Relaxed structures from a DFT study of Al on Ru's site in Ru (P63/mmc)

They can include metastable forms and reference structures, such as a clean host or a free molecule. Learned potentials proposed many of the starting structures, and made any amorphous part.

A periodic cell (AlRu95), relaxed in PBEsol:
96
Lattice="10.764 0 0 -5.382 9.3219 0 0 0 12.7418" pbc="T T T"
Al 0.003 1.555 1.058
Ru 2.715 1.56 1.057
Ru 5.386 1.552 1.057
Ru 8.056 1.56 1.057
Ru -1.357 3.901 1.057
Ru 1.364 3.901 1.057
Ru 4.038 3.884 1.057
Ru 6.733 3.884 1.057
Ru -2.685 6.217 1.057
Ru 0.004 6.215 1.057
Ru 2.692 6.217 1.056
Ru 5.386 6.218 1.057
Ru -4.027 8.526 1.057
Ru -1.343 8.547 1.056
Ru 1.35 8.547 1.057
Ru 4.034 8.526 1.057
Ru 1.352 0.776 3.206
Ru 4.04 0.78 3.184
Ru 6.731 0.78 3.184
Ru 9.419 0.776 3.206
Ru 0.004 3.113 3.206
Ru 2.694 3.108 3.181
Ru 5.386 3.109 3.183
Ru 8.077 3.108 3.181
Ru -1.344 5.438 3.184
Ru 1.351 5.438 3.184
Ru 4.041 5.439 3.183
Ru 6.73 5.439 3.183
Ru -2.689 7.769 3.184
Ru 0.004 7.77 3.181
Ru 2.697 7.768 3.184
Ru 5.386 7.77 3.181
Ru 0.004 1.555 5.298
Ru 2.698 1.554 5.307
Ru 5.386 1.555 5.305
Ru 8.073 1.554 5.307
Ru -1.343 3.888 5.307
Ru 1.35 3.889 5.307
Ru 4.038 3.884 5.302
Ru 6.734 3.884 5.302
Ru -2.687 6.216 5.305
Ru 0.004 6.216 5.304
Ru 2.694 6.216 5.305
Ru 5.386 6.219 5.302
Ru -4.031 8.544 5.307
Ru -1.342 8.546 5.303
Ru 1.349 8.546 5.304
Ru 4.038 8.544 5.307
Ru 1.347 0.779 7.427
Ru 4.041 0.781 7.428
Ru 6.73 0.781 7.427
Ru 9.424 0.779 7.428
Ru 0.004 3.106 7.428
Ru 2.694 3.108 7.428
Ru 5.386 3.11 7.428
Ru 8.077 3.108 7.428
Ru -1.345 5.438 7.427
Ru 1.352 5.438 7.428
Ru 4.041 5.439 7.427
Ru 6.73 5.439 7.428
Ru -2.69 7.767 7.428
Ru 0.004 7.769 7.428
Ru 2.697 7.767 7.428
Ru 5.386 7.77 7.428
Ru 2.698 1.554 9.549
Ru 5.386 1.555 9.55
Ru 8.073 1.554 9.549
Ru -1.343 3.888 9.549
Ru 1.35 3.888 9.548
Ru -2.687 6.216 9.55
Ru 2.694 6.216 9.55
Ru -4.031 8.544 9.549
Ru 4.038 8.544 9.548
Ru 0.004 1.555 9.557
Ru 4.038 3.884 9.554
Ru 6.733 3.884 9.553
Ru 0.004 6.216 9.552
Ru 5.386 6.219 9.553
Ru -1.342 8.546 9.552
Ru 1.349 8.546 9.552
Ru 1.352 0.776 11.649
Ru 9.419 0.776 11.649
Ru 0.003 3.112 11.649
Ru 4.04 0.78 11.671
Ru 6.731 0.78 11.671
Ru 2.694 3.108 11.675
Ru 5.385 3.109 11.672
Ru 8.077 3.108 11.675
Ru -1.344 5.438 11.671
Ru 1.351 5.438 11.671
Ru 4.041 5.439 11.672
Ru 6.73 5.439 11.673
Ru -2.689 7.768 11.671
Ru 0.004 7.769 11.674
Ru 2.696 7.768 11.671
Ru 5.385 7.77 11.675
